Relaxed point defects in BaV8O21 (P-1)

Each is one defect in a periodic cell, named by the atoms that it adds and removes. Nearby atoms may have rearranged, and its site needn't be the most stable one. Unless it was free, the lattice is the bulk crystal's, which may come from another functional.

Pd in place of one V atom (Ba4O84PdV31, charge -3), loosely relaxed in r2SCAN:
120
Lattice="5.3389 -7.5495 -0.0424 8.8772 7.5301 0.0561 0.0222 0.1546 14.8624" pbc="T T T"
O 7.126 -0.059 0.039
O 3.585 -0.032 0.01
O 10.647 -0.037 0.031
O 14.176 -0.036 0.018
O 7.107 -3.003 0.495
O 3.539 -2.902 0.536
O 10.68 -2.925 0.533
O 8.869 4.579 0.54
O 7.113 -5.852 0.698
O 5.37 1.721 0.718
O 8.881 1.746 0.736
O 12.4 1.726 0.733
V 5.301 -2.825 1.044
V 5.288 -6.184 1.075
V 8.903 -2.824 1.06
V 3.596 1.35 1.116
V 7.123 1.329 1.15
V 7.102 4.715 1.109
V 10.632 4.744 1.12
V 10.642 1.348 1.161
O 5.316 -4.297 2.078
O 8.909 -4.313 2.082
O 8.851 -1.655 2.141
O 7.108 3.24 2.135
O 10.647 3.243 2.136
O 5.37 -1.656 2.153
O 1.725 -1.629 2.158
O 7.13 5.884 2.22
O 5.296 -6.839 2.575
O 3.611 0.692 2.615
O 7.104 0.686 2.655
O 10.683 0.678 2.652
O 7.142 -5.032 3.853
O 5.368 2.395 3.875
O 12.474 2.395 3.878
O 8.912 2.52 3.929
V 5.459 -4.659 3.972
V 3.675 2.886 4.006
V 7.225 2.882 4.024
V 10.784 2.89 4.011
O 5.391 -3.168 4.611
O 9.048 -3.208 4.636
Ba 5.342 -0.361 4.585
Ba 12.445 -0.364 4.593
O 10.825 4.34 4.693
O 7.141 4.369 4.671
O 5.302 -5.769 5.571
O 10.707 1.742 5.612
O 3.589 1.755 5.613
O 7.065 1.759 5.62
O 3.701 -1.353 6.572
O 10.798 -1.368 6.59
O 7.021 -1.304 6.601
O 8.781 6.23 6.621
O 7.111 -4.273 6.929
O 8.88 3.249 6.964
V 5.361 -4.935 7.1
O 3.575 -4.342 7.054
V 3.535 2.632 7.111
V 7.122 2.598 7.14
V 10.655 2.619 7.104
O 5.339 3.196 7.103
O 8.895 -3.038 7.779
V 3.581 -2.457 7.753
V 10.694 -2.476 7.766
V 7.108 -2.434 7.759
O 10.66 4.494 7.791
V 8.881 5.091 7.768
O 5.352 -3.097 7.907
O 7.125 4.426 7.938
O 5.45 -6.067 8.247
O 3.428 1.525 8.281
O 7.215 1.462 8.289
O 10.547 1.503 8.272
O 3.503 -1.58 9.231
O 7.167 -1.584 9.262
O 10.672 -1.594 9.252
O 8.93 5.917 9.283
O 3.402 -4.173 10.151
O 7.088 -4.2 10.18
O 5.188 3.358 10.197
Ba 8.917 0.505 10.282
O 8.891 3.314 10.251
Ba 1.799 0.645 10.495
V 3.465 -2.727 10.84
V 7.002 -2.744 10.883
V 10.568 -2.749 10.854
O 5.286 -2.355 10.911
V 8.803 4.807 10.887
O 1.757 -2.213 10.993
O 8.895 -2.241 10.969
O 7.115 5.162 10.996
O 7.163 -0.514 12.247
O 3.585 -0.569 12.258
O 10.647 -0.562 12.269
O 8.873 6.953 12.3
O 7.121 -5.833 12.645
O 3.54 -3.12 12.731
O 7.13 -3.02 12.68
O 12.415 1.747 12.674
O 5.423 1.761 12.66
O 8.899 1.777 12.711
O 5.372 4.424 12.769
O 8.91 4.413 12.795
V 3.541 -4.626 13.71
V 3.584 -1.245 13.737
V 7.139 -1.244 13.705
V 10.686 -1.245 13.752
V 5.394 2.915 13.756
V 8.908 2.953 13.815
V 8.895 6.301 13.793
Pd 7.136 -4.5 13.974
O 5.362 -1.659 14.141
O 8.91 -1.665 14.147
O 1.794 -1.625 14.152
O 7.12 5.884 14.198
O 5.236 -4.46 14.366
O 3.697 3.047 14.395
O 10.661 3.048 14.386
O 7.148 3.066 14.39

Pd in place of one V atom (Ba4O84PdV31, charge -1), loosely relaxed in r2SCAN:
120
Lattice="5.3389 -7.5495 -0.0424 8.8772 7.5301 0.0561 0.0222 0.1546 14.8624" pbc="T T T"
O 3.575 -0.052 0.058
O 7.129 -2.973 0.469
O 10.676 -2.968 0.498
O 3.564 -2.904 0.475
O 8.88 4.593 0.524
O 7.009 -5.759 0.697
O 5.462 1.765 0.73
O 8.91 1.765 0.736
O 12.427 1.772 0.732
V 5.338 -2.857 1.032
V 5.316 -6.193 1.118
V 8.899 -2.78 1.051
V 10.672 1.366 1.138
Pd 3.57 1.604 1.109
V 7.109 4.676 1.103
V 10.659 4.722 1.113
V 7.151 1.337 1.173
O 5.296 -4.303 2.079
O 8.908 -4.274 2.066
O 5.372 -1.664 2.109
O 1.767 -1.641 2.134
O 8.895 -1.618 2.131
O 7.156 3.22 2.14
O 10.664 3.231 2.123
O 7.105 5.863 2.191
O 5.305 -6.889 2.581
O 7.127 0.628 2.625
O 10.702 0.659 2.597
O 3.592 0.897 2.899
O 7.083 -5.051 3.901
O 5.488 2.379 3.926
O 12.455 2.353 3.859
O 8.952 2.495 3.918
V 5.453 -4.654 4
V 3.733 2.643 4.023
V 10.804 2.898 4.04
V 7.278 2.905 4.075
O 9.012 -3.373 4.508
Ba 5.299 -0.417 4.536
O 5.373 -3.162 4.643
Ba 12.438 -0.376 4.629
O 7.22 4.4 4.699
O 10.869 4.354 4.702
O 5.252 -5.773 5.585
O 3.619 1.664 5.646
O 7.137 1.774 5.648
O 10.709 1.766 5.636
O 10.794 -1.363 6.605
O 3.695 -1.348 6.624
O 7.031 -1.313 6.59
O 8.805 6.234 6.659
O 7.119 -4.3 6.913
O 8.891 3.268 7.008
V 5.353 -4.942 7.104
O 3.575 -4.33 7.089
V 3.549 2.622 7.109
V 10.659 2.627 7.138
O 5.346 3.196 7.088
V 7.133 2.601 7.167
O 8.898 -3.052 7.747
V 7.117 -2.458 7.721
V 3.594 -2.46 7.787
V 10.694 -2.485 7.763
O 10.668 4.508 7.843
V 8.888 5.093 7.798
O 5.367 -3.104 7.906
O 7.123 4.441 7.956
O 5.441 -6.085 8.242
O 7.206 1.463 8.313
O 10.556 1.501 8.294
O 3.451 1.551 8.311
O 3.548 -1.585 9.289
O 7.19 -1.627 9.258
O 10.634 -1.625 9.273
O 8.932 5.927 9.33
O 3.383 -4.178 10.167
O 7.05 -4.228 10.17
O 5.14 3.325 10.191
O 8.839 3.314 10.229
Ba 1.794 0.512 10.263
Ba 8.905 0.503 10.263
V 10.524 -2.781 10.837
V 6.98 -2.742 10.814
V 3.416 -2.734 10.859
V 8.746 4.796 10.881
O 5.324 -2.37 10.976
O 8.867 -2.277 11.023
O 1.749 -2.244 11.012
O 7.076 5.142 11.013
O 7.167 -0.585 12.252
O 10.659 -0.59 12.259
O 3.52 -0.507 12.285
O 8.906 6.964 12.307
O 7.005 -5.769 12.64
O 3.579 -3.097 12.731
O 7.158 -3.14 12.727
O 5.507 1.748 12.686
O 8.92 1.778 12.711
O 12.466 1.773 12.728
O 5.355 4.394 12.774
O 8.912 4.422 12.78
V 3.579 -4.568 13.73
V 7.092 -4.59 13.731
V 7.135 -1.233 13.746
V 10.704 -1.243 13.747
V 3.585 -1.15 13.791
V 5.421 2.917 13.76
V 8.932 2.967 13.797
V 8.909 6.311 13.799
O 5.388 -1.651 14.113
O 8.935 -1.689 14.133
O 1.782 -1.627 14.137
O 7.118 5.859 14.171
O 5.348 -4.439 14.326
O 3.581 2.938 14.264
O 7.168 3.085 14.376
O 10.684 3.067 14.371
O 10.694 0.137 14.849
O 7.209 0.12 14.852
O 14.176 0.122 14.869

Pd in place of one V atom (Ba4O84PdV31, charge +1), loosely relaxed in r2SCAN:
120
Lattice="5.3389 -7.5495 -0.0424 8.8772 7.5301 0.0561 0.0222 0.1546 14.8624" pbc="T T T"
O 10.681 0.005 0.011
O 14.14 -0.001 0.013
O 3.638 -0.01 0.101
O 7.186 -0.042 0.071
O 3.572 -2.862 0.522
O 7.133 -2.941 0.498
O 10.67 -2.933 0.518
O 8.884 4.637 0.555
O 7.034 -5.763 0.725
O 5.494 1.834 0.661
O 8.917 1.814 0.738
O 12.432 1.814 0.764
V 5.328 -6.179 1.129
V 5.35 -2.823 1.073
V 8.904 -2.719 1.074
V 7.187 1.361 1.142
V 10.686 1.383 1.134
Pd 3.64 1.686 1.083
V 7.103 4.724 1.089
V 10.67 4.79 1.125
O 5.315 -4.29 2.104
O 8.874 -4.208 2.104
O 1.793 -1.568 2.144
O 7.102 3.232 2.104
O 5.399 -1.66 2.184
O 8.888 -1.562 2.16
O 10.671 3.287 2.154
O 7.094 5.883 2.204
O 5.289 -6.884 2.589
O 10.681 0.72 2.619
O 7.165 0.794 2.688
O 4.039 0.931 2.902
O 4.975 1.908 3.53
O 7.051 -5.149 3.805
O 12.483 2.333 3.828
O 8.958 2.626 3.947
V 7.299 2.754 3.931
V 5.344 -4.701 4.012
V 10.835 2.941 4.009
V 3.404 2.764 4.112
Ba 12.367 -0.458 4.624
O 6.931 4.207 4.569
O 8.934 -3.312 4.669
O 5.318 -3.236 4.689
Ba 5.431 -0.533 4.734
O 10.939 4.375 4.699
O 6.925 1.717 5.463
O 10.715 1.763 5.548
O 5.271 -5.805 5.561
O 3.583 1.714 5.645
O 3.67 -1.396 6.63
O 7.113 -1.391 6.633
O 10.737 -1.429 6.603
O 8.766 6.177 6.61
O 8.848 3.222 6.869
O 7.111 -4.35 6.967
V 7.101 2.575 7.025
V 5.335 -4.976 7.111
O 3.558 -4.386 7.075
V 10.629 2.593 7.078
O 5.323 3.162 7.072
V 3.54 2.588 7.175
V 3.57 -2.515 7.79
V 7.121 -2.512 7.793
V 10.688 -2.524 7.786
O 10.634 4.438 7.814
V 8.86 5.049 7.759
O 5.351 -3.149 7.914
O 8.894 -3.126 7.865
O 7.112 4.372 7.92
O 7.204 1.422 8.141
O 5.409 -6.128 8.233
O 10.484 1.453 8.209
O 3.479 1.458 8.318
O 3.532 -1.641 9.283
O 7.156 -1.634 9.295
O 10.653 -1.624 9.272
O 8.915 5.888 9.285
O 3.344 -4.218 10.2
O 7.047 -4.231 10.167
O 5.142 3.348 10.183
O 8.809 3.305 10.22
Ba 1.781 0.508 10.272
Ba 8.877 0.52 10.254
V 6.966 -2.759 10.842
V 10.518 -2.759 10.832
V 3.396 -2.765 10.866
V 8.737 4.793 10.858
O 5.307 -2.397 10.998
O 8.857 -2.262 11.025
O 1.738 -2.236 11.012
O 7.075 5.155 11.03
O 7.156 -0.546 12.292
O 10.654 -0.544 12.267
O 3.529 -0.436 12.324
O 8.908 7.008 12.317
O 5.525 1.795 12.646
O 6.976 -5.745 12.66
O 8.957 1.811 12.714
O 3.572 -3.054 12.756
O 7.169 -3.117 12.758
O 12.465 1.812 12.761
O 5.334 4.442 12.787
O 8.928 4.461 12.783
V 10.704 -1.217 13.738
V 5.452 2.947 13.734
V 7.065 -4.577 13.757
V 3.575 -4.527 13.756
V 7.132 -1.235 13.759
V 3.596 -1.099 13.809
V 8.958 3.006 13.79
V 8.913 6.343 13.797
O 5.395 -1.626 14.142
O 1.795 -1.566 14.163
O 8.934 -1.644 14.153
O 7.117 5.887 14.171
O 3.576 2.942 14.288
O 5.35 -4.405 14.361
O 7.187 3.112 14.359
O 10.691 3.111 14.41

Pd in place of one V atom (Ba4O84PdV31, charge +3, atomic moments summing to 1.7 μB), loosely relaxed in r2SCAN:
120
Lattice="5.3389 -7.5495 -0.0424 8.8772 7.5301 0.0561 0.0222 0.1546 14.8624" pbc="T T T"
O 10.72 0 0.038
O 14.077 -0.056 0.098
O 3.544 -0.02 0.156
O 3.55 -2.881 0.501
O 7.103 -2.881 0.484
O 8.872 4.606 0.545
O 6.944 -5.733 0.555
O 10.643 -2.944 0.565
O 12.42 1.872 0.737
O 5.405 1.82 0.791
O 8.897 1.765 0.768
V 5.318 -2.787 1.041
V 5.24 -6.184 1.075
V 8.87 -2.679 1.056
Pd 3.461 1.68 1.09
V 7.097 4.707 1.123
V 10.642 4.762 1.127
V 7.11 1.361 1.191
V 10.659 1.37 1.155
O 5.433 -4.291 2.04
O 8.783 -4.204 2.129
O 8.878 -1.527 2.144
O 1.745 -1.607 2.153
O 5.295 -1.627 2.158
O 7.158 3.233 2.151
O 10.643 3.266 2.164
O 7.114 5.88 2.219
O 5.207 -6.72 2.637
O 7.084 0.65 2.647
O 10.779 0.728 2.642
O 2.602 0.886 2.88
O 2.151 1.852 3.654
O 5.406 2.345 3.732
O 3.567 -4.866 3.847
V 5.236 -4.784 3.875
O 8.879 2.377 3.878
V 3.831 2.928 4.043
V 7.212 2.855 4.049
V 10.564 2.942 4.021
O 5.654 -3.351 4.525
O 9.157 -3.167 4.655
Ba 5.469 -0.497 4.691
Ba 12.435 -0.45 4.673
O 7.186 4.323 4.713
O 10.487 4.364 4.734
O 5.419 -5.855 5.417
O 10.758 1.745 5.512
O 3.665 1.8 5.547
O 7.025 1.746 5.577
O 3.692 -1.421 6.617
O 7.104 -1.376 6.598
O 10.82 -1.419 6.654
O 8.842 6.151 6.721
O 3.637 -4.375 6.925
O 7.158 -4.314 6.875
V 5.413 -4.983 6.973
O 8.916 3.172 6.977
V 3.583 2.617 7.114
V 7.155 2.556 7.142
V 10.707 2.563 7.06
O 5.377 3.17 7.117
V 7.148 -2.503 7.749
O 8.92 -3.109 7.831
V 3.62 -2.556 7.76
V 10.735 -2.533 7.814
O 10.715 4.381 7.836
V 8.933 4.991 7.829
O 5.39 -3.164 7.883
O 7.174 4.372 7.997
O 5.476 -6.119 8.105
O 7.226 1.394 8.249
O 10.673 1.425 8.196
O 3.475 1.459 8.224
O 3.471 -1.701 9.303
O 10.675 -1.658 9.315
O 7.188 -1.626 9.266
O 9.057 5.829 9.389
O 7.17 -4.193 10.14
O 3.689 -4.251 10.175
Ba 1.807 0.529 10.228
Ba 8.976 0.513 10.25
O 5.166 3.31 10.225
O 8.83 3.263 10.252
V 3.703 -2.798 10.835
V 7.137 -2.725 10.805
V 10.578 -2.8 10.862
V 8.741 4.74 10.903
O 1.808 -2.253 11.034
O 5.398 -2.335 11.028
O 8.893 -2.241 11.039
O 7.079 5.113 11.054
O 10.682 -0.567 12.287
O 7.178 -0.531 12.26
O 8.906 7.004 12.343
O 3.502 -0.369 12.355
O 6.983 -5.713 12.577
O 7.199 -3.084 12.744
O 3.454 -3.035 12.69
O 5.485 1.757 12.741
O 12.386 1.811 12.737
O 8.934 1.796 12.754
O 5.301 4.41 12.818
O 8.966 4.454 12.788
V 7.027 -4.563 13.693
V 3.523 -4.519 13.718
V 7.109 -1.18 13.743
V 10.701 -1.229 13.761
V 3.565 -1.069 13.815
V 5.432 2.93 13.804
V 8.927 2.975 13.839
V 8.897 6.299 13.798
O 5.351 -1.608 14.108
O 1.763 -1.557 14.177
O 8.927 -1.602 14.169
O 7.107 5.843 14.181
O 5.303 -4.378 14.25
O 3.562 2.97 14.348
O 7.159 3.109 14.399
O 10.662 3.108 14.418
O 7.149 0.172 14.863

Pd in place of one V atom (Ba4O84PdV31, atomic moments summing to 0.8 μB), loosely relaxed in r2SCAN:
120
Lattice="5.3389 -7.5495 -0.0424 8.8772 7.5301 0.0561 0.0222 0.1546 14.8624" pbc="T T T"
O 3.581 -0.033 0.047
O 14.148 -0.032 0.016
O 7.127 -2.958 0.477
O 10.672 -2.959 0.504
O 3.566 -2.886 0.488
O 8.88 4.601 0.532
O 7.006 -5.757 0.683
O 5.461 1.781 0.703
O 8.908 1.776 0.74
O 12.426 1.788 0.742
V 5.34 -2.841 1.048
V 5.301 -6.194 1.111
V 8.898 -2.762 1.052
V 10.67 1.369 1.143
Pd 3.571 1.63 1.073
V 7.107 4.685 1.102
V 10.659 4.739 1.116
V 7.16 1.345 1.165
O 5.31 -4.301 2.078
O 8.887 -4.259 2.078
O 5.381 -1.666 2.147
O 1.776 -1.616 2.132
O 8.892 -1.609 2.143
O 7.133 3.217 2.123
O 10.663 3.246 2.126
O 7.102 5.863 2.199
O 5.298 -6.875 2.584
O 7.135 0.661 2.636
O 10.703 0.688 2.615
O 3.69 0.809 2.797
O 7.136 -5.093 3.826
O 5.364 2.31 3.806
O 12.487 2.395 3.853
O 8.928 2.542 3.912
V 5.476 -4.675 3.99
V 7.252 2.854 4.037
V 10.825 2.91 4.027
V 3.68 2.762 4.063
O 9.061 -3.306 4.632
O 5.443 -3.192 4.64
Ba 12.423 -0.4 4.637
Ba 5.405 -0.434 4.659
O 7.122 4.338 4.677
O 10.875 4.361 4.696
O 5.287 -5.783 5.552
O 3.603 1.694 5.634
O 7.062 1.747 5.594
O 10.708 1.76 5.588
O 3.699 -1.371 6.614
O 10.778 -1.388 6.61
O 7.069 -1.342 6.608
O 8.799 6.211 6.639
O 7.122 -4.315 6.929
O 8.881 3.246 6.958
V 5.354 -4.953 7.088
O 3.577 -4.351 7.054
V 3.549 2.605 7.129
V 7.126 2.589 7.125
V 10.654 2.614 7.102
O 5.342 3.181 7.091
V 7.123 -2.48 7.748
O 8.898 -3.084 7.798
V 3.591 -2.486 7.777
V 10.696 -2.502 7.775
O 10.663 4.477 7.824
V 8.884 5.071 7.778
O 5.365 -3.126 7.904
O 7.125 4.415 7.945
O 5.431 -6.1 8.218
O 7.21 1.448 8.262
O 3.46 1.506 8.304
O 10.546 1.486 8.252
O 3.544 -1.612 9.277
O 7.177 -1.63 9.272
O 10.646 -1.628 9.277
O 8.932 5.905 9.311
O 3.374 -4.197 10.161
O 7.053 -4.23 10.168
Ba 1.789 0.505 10.249
Ba 8.906 0.504 10.249
O 5.139 3.329 10.185
O 8.832 3.303 10.221
V 3.412 -2.752 10.849
V 10.523 -2.779 10.834
V 6.979 -2.748 10.821
V 8.746 4.787 10.866
O 5.319 -2.386 10.985
O 1.748 -2.252 11.009
O 8.866 -2.274 11.024
O 7.078 5.135 11.022
O 7.161 -0.578 12.259
O 10.659 -0.577 12.269
O 3.522 -0.501 12.284
O 8.91 6.973 12.312
O 7.003 -5.761 12.64
O 3.574 -3.091 12.734
O 7.167 -3.132 12.738
O 5.502 1.761 12.674
O 8.931 1.784 12.712
O 12.458 1.777 12.74
O 5.339 4.406 12.783
O 8.916 4.431 12.78
V 3.57 -4.558 13.732
V 7.071 -4.586 13.733
V 7.132 -1.229 13.748
V 10.704 -1.238 13.749
V 3.587 -1.142 13.783
V 5.432 2.925 13.753
V 8.938 2.976 13.793
V 8.91 6.309 13.794
O 8.933 -1.67 14.143
O 1.785 -1.615 14.141
O 5.386 -1.642 14.121
O 7.118 5.864 14.173
O 5.344 -4.434 14.33
O 3.577 2.939 14.299
O 7.169 3.087 14.369
O 10.683 3.077 14.384
O 7.203 0.126 14.866
O 10.698 0.141 14.868

Pd in place of one V atom (Ba4O84PdV31, charge +2, atomic moments summing to 0.9 μB), loosely relaxed in r2SCAN:
120
Lattice="5.3389 -7.5495 -0.0424 8.8772 7.5301 0.0561 0.0222 0.1546 14.8624" pbc="T T T"
O 7.127 0.041 0.007
O 10.666 0.009 0.012
O 14.19 -0.021 0.024
O 7.085 -2.889 0.477
O 10.659 -2.873 0.517
O 8.876 4.6 0.516
O 6.993 -5.702 0.638
O 3.554 -2.912 0.565
O 3.549 -0.157 0.628
O 12.438 1.746 0.746
O 5.434 1.839 0.701
O 8.894 1.786 0.745
V 8.875 -2.655 1.044
V 5.32 -6.181 1.143
V 5.339 -2.842 1.115
Pd 3.54 1.788 1.069
V 7.092 4.74 1.101
V 10.644 1.349 1.185
V 7.139 1.428 1.193
V 10.618 4.684 1.164
O 3.502 -0.078 1.933
O 5.335 -4.334 2.083
O 8.857 -4.127 2.117
O 8.855 -1.497 2.126
O 10.66 3.173 2.129
O 7.112 3.26 2.111
O 1.651 -1.734 2.24
O 7.132 5.911 2.196
O 5.415 -1.713 2.26
O 5.367 -6.887 2.596
O 10.684 0.648 2.642
O 7.099 0.72 2.649
O 7.219 -5.128 3.789
O 5.291 2.327 3.757
O 12.526 2.361 3.852
O 8.907 2.557 3.908
V 5.533 -4.735 4.014
V 10.849 2.839 4.049
V 7.239 2.864 4.04
V 3.693 2.915 4.119
O 5.499 -3.253 4.657
O 9.118 -3.179 4.731
Ba 5.458 -0.407 4.724
Ba 12.441 -0.424 4.672
O 7.102 4.343 4.686
O 10.901 4.284 4.728
O 5.35 -5.824 5.548
O 10.699 1.707 5.577
O 3.615 1.759 5.628
O 7.023 1.765 5.58
O 3.674 -1.382 6.525
O 10.763 -1.378 6.63
O 7.106 -1.346 6.597
O 8.817 6.212 6.647
O 7.129 -4.309 6.947
O 3.584 -4.361 6.986
O 8.878 3.239 6.95
V 5.362 -4.952 7.078
V 7.12 2.605 7.123
V 10.652 2.603 7.079
O 5.344 3.204 7.113
V 3.558 2.618 7.151
V 3.584 -2.498 7.686
V 7.127 -2.478 7.746
O 8.894 -3.078 7.842
V 10.695 -2.489 7.794
O 10.67 4.464 7.792
V 8.89 5.068 7.779
O 5.357 -3.113 7.856
O 7.129 4.431 7.95
O 5.423 -6.077 8.228
O 7.195 1.453 8.247
O 10.563 1.493 8.242
O 3.478 1.483 8.293
O 3.54 -1.609 9.194
O 7.14 -1.6 9.264
O 10.647 -1.587 9.292
O 8.96 5.915 9.313
O 3.379 -4.217 10.032
O 7.058 -4.178 10.166
Ba 1.8 0.54 10.24
Ba 8.889 0.544 10.222
O 8.839 3.332 10.215
O 5.127 3.392 10.199
V 3.433 -2.759 10.687
V 6.966 -2.692 10.8
V 10.512 -2.708 10.827
V 8.756 4.818 10.857
O 5.277 -2.362 10.976
O 1.799 -2.247 10.991
O 8.836 -2.226 11.039
O 7.089 5.155 11.045
O 7.101 -0.495 12.277
O 10.649 -0.516 12.256
O 8.963 7 12.329
O 3.513 -0.489 12.448
O 7.102 -5.681 12.659
O 3.559 -3.141 12.692
O 7.104 -3.04 12.748
O 5.378 1.827 12.717
O 8.913 1.816 12.704
O 12.444 1.686 12.76
O 5.321 4.487 12.798
O 8.972 4.467 12.788
V 3.568 -1.609 13.605
V 7.048 -4.489 13.732
V 10.691 -1.197 13.723
V 3.552 -4.69 13.788
V 7.103 -1.139 13.764
V 5.436 3.013 13.77
V 8.93 3.004 13.783
V 8.906 6.335 13.808
O 8.897 -1.584 14.126
O 1.844 -1.573 14.234
O 5.293 -1.553 14.217
O 7.123 5.916 14.157
O 5.304 -4.396 14.286
O 7.168 3.137 14.347
O 8.907 -4.379 14.355
O 10.699 3.08 14.372
